Relaxed point defects in RbTaTeO6 (P-31c)

Each is one defect in a periodic cell, named by the atoms that it adds and removes. Nearby atoms may have rearranged, and its site needn't be the most stable one. Unless it was free, the lattice is the bulk crystal's, which may come from another functional.

One O vacancy (O47Rb8Ta8Te8), relaxed in HSE06:
71
Lattice="-10.6018 0 0 5.3009 -9.1814 0 0 0 12.6423" pbc="T T T"
O -1.065 -7.112 1.573
O -3.796 -6.379 1.841
O 2.156 -9.152 1.944
O 1.743 -6.386 1.859
O -0.458 -4.396 1.855
O 4.269 -7.432 2
O -3.735 -2.702 2.012
O -5.897 -4.454 2.113
O -0.892 -1.703 2.131
O -8.933 -2.602 2.235
O -6.353 -1.779 2.38
Ta 0.01 -6.113 2.76
Te -2.682 -7.63 2.854
Te 2.658 -7.633 3.011
Ta -5.285 -6.11 3.109
Te 0.039 -3.056 3.143
Ta -2.6 -1.491 3.129
Te -5.197 -3.062 3.199
Ta -7.839 -1.794 3.749
O 1.013 -7.432 3.946
O -1.593 -6.53 3.939
O -4.182 -7.281 4.149
O 3.615 -6.385 4.117
O 0.535 -4.638 4.075
O -1.594 -2.875 4.141
O 3.181 -9.09 4.187
O -4.538 -4.567 4.158
O -4.208 -1.833 4.279
O -7.55 -0.155 4.436
O 0.966 -2.021 4.503
O -6.681 -3.029 4.564
Rb 0.072 -9.063 6.232
Rb -2.547 -4.735 6.196
Rb -5.259 -9.078 6.262
Rb 2.497 -4.811 6.306
O -3.762 -6.413 8.338
O -5.892 -4.664 8.317
O -0.54 -4.661 8.331
O -8.94 -2.778 8.336
O -3.636 -2.788 8.297
O -6.379 -1.773 8.317
O -1.06 -1.794 8.334
O -3.202 -0.061 8.349
O -6.338 -7.371 8.365
O -1.031 -7.363 8.353
O 1.544 -6.438 8.362
O -8.53 -0.058 8.357
Ta -5.295 -3.077 9.341
Ta -2.674 -7.664 9.444
Te -5.324 -6.134 9.43
Te -0.017 -6.146 9.447
Ta 0.017 -3.083 9.407
Te -2.641 -1.561 9.405
Te -7.942 -1.542 9.426
Ta 2.633 -7.68 9.482
O -4.316 -7.359 10.527
O 0.978 -7.384 10.539
O -6.888 -6.387 10.533
O -1.594 -6.377 10.515
O 0.561 -4.656 10.514
O -4.75 -4.638 10.479
O -6.914 -2.764 10.488
O -1.631 -2.784 10.493
O -9.503 -1.825 10.52
O -4.21 -1.832 10.476
O -7.4 -0.055 10.527
O -2.103 -0.082 10.531
Rb -0.107 -0.016 12.541
Rb -2.653 -4.581 12.556
Rb -7.937 -4.422 12.619
Rb -5.245 -0.12 12.587
